Relaxed crystal structures

Cr3Ir7 (Amm2), relaxed in r2SCAN:
{"group": "Amm2", "cell": {"a": 4.332, "b": 2.716, "c": 23.312}, "sites": [["Cr", "2a", 0, 0, 0], ["Cr", "2a", 0, 0, 0.2018], ["Ir", "2a", 0, 0, 0.4018], ["Ir", "2a", 0, 0, 0.5995], ["Ir", "2a", 0, 0, 0.7998], ["Ir", "2b", 0.5, 0, 0.0679], ["Ir", "2b", 0.5, 0, 0.2688], ["Ir", "2b", 0.5, 0, 0.4672], ["Ir", "2b", 0.5, 0, 0.6675], ["Cr", "2b", 0.5, 0, 0.8681]]}
